Relaxed structures: P-3m1 Ta2C(0001) on Fm-3m K2SiF6(111)

3 cells of Ta2C(0001) on 1 of K2SiF6(111), with [01-10] along [10-1]; the film is strained by +4.0% and +4.0% in the plane and −2.3% along its normal. The learned potential PET-MAD placed the film on the substrate, for up to three pairs of terminations. DFT then relaxed up to 6 Å on each side of the interface, with the rest of the substrate held and the rest of the film rigid, and the same atoms of each slab alone.

The interface (9 C, 24 F, 8 K, 4 Si and 18 Ta atoms), relaxed in r2SCAN+rVV10:
63
Lattice="5.5895 0 0 -2.7947 4.8406 0 0 0 44.8" pbc="T T F"
K -0.003 3.221 6.974
F 1.202 0.691 7.077
F 4.378 0.693 7.078
F 2.79 3.443 7.078
Si 2.79 4.837 8.034
F -0.004 1.377 9.027
F -1.604 4.145 9.027
F 1.594 4.147 9.028
K 2.792 1.609 9.242
K 0 0 11.535
F 2.795 0.226 11.695
F 1.593 2.307 11.695
F 3.996 2.307 11.695
Si 2.795 1.613 12.676
F 1.593 0.92 13.657
F 3.996 0.92 13.657
F 2.795 3.001 13.657
K 0 3.227 13.817
K 2.795 1.613 16.099
F 0 1.84 16.259
F -1.201 3.921 16.259
F 1.201 3.921 16.259
Si 0 3.227 17.24
F -1.201 2.534 18.221
F 1.201 2.534 18.221
F 0 4.614 18.221
K 0 0 18.381
K 0.082 3.28 20.645
F 1.264 0.729 20.758
F 4.463 0.737 20.841
F 2.847 3.507 20.837
Si 0.105 0.066 21.813
F 0.144 1.482 22.729
F -1.449 4.212 22.722
K 2.896 1.678 22.765
F 1.73 4.24 22.84
Ta 1.736 1.139 26.238
Ta -1.065 2.75 26.224
Ta 1.729 4.348 26.199
C -0.139 1.128 27.367
C 2.665 2.748 27.385
C -0.125 4.359 27.375
Ta 3.602 1.133 28.586
Ta 0.802 2.75 28.588
Ta -1.994 4.363 28.586
Ta 1.736 1.135 31.027
Ta -1.059 2.748 31.027
Ta 1.736 4.362 31.027
C -0.127 1.135 32.228
C 2.668 2.749 32.228
C -0.127 4.362 32.228
Ta 3.601 1.134 33.429
Ta 0.806 2.748 33.429
Ta -1.989 4.361 33.429
Ta 1.739 1.136 35.85
Ta -1.056 2.749 35.85
Ta 1.739 4.363 35.85
C -0.123 1.137 37.016
C 2.672 2.75 37.016
C -0.123 4.364 37.016
Ta 3.601 1.134 38.193
Ta 0.807 2.748 38.193
Ta -1.988 4.361 38.193

The strained slab of P-3m1 Ta2C(0001) alone (9 C and 18 Ta atoms), relaxed in r2SCAN+rVV10:
27
Lattice="5.5895 0 0 -2.7947 4.8406 0 0 0 25.6" pbc="T T F"
Ta 1.8 1.175 6.796
Ta -0.995 2.789 6.796
Ta 1.8 4.402 6.796
C -0.063 1.175 7.949
C 2.732 2.788 7.949
C -0.063 4.402 7.949
Ta 3.665 1.178 9.16
Ta 0.87 2.792 9.16
Ta -1.924 4.405 9.16
Ta 1.801 1.177 11.599
Ta -0.994 2.791 11.599
Ta 1.801 4.404 11.599
C -0.062 1.178 12.801
C 2.733 2.791 12.801
C -0.062 4.405 12.801
Ta 3.666 1.177 14.002
Ta 0.871 2.79 14.002
Ta -1.924 4.404 14.002
Ta 1.804 1.178 16.423
Ta -0.991 2.792 16.423
Ta 1.804 4.405 16.423
C -0.058 1.179 17.588
C 2.737 2.793 17.588
C -0.058 4.406 17.588
Ta 3.666 1.177 18.765
Ta 0.872 2.791 18.765
Ta -1.923 4.404 18.765
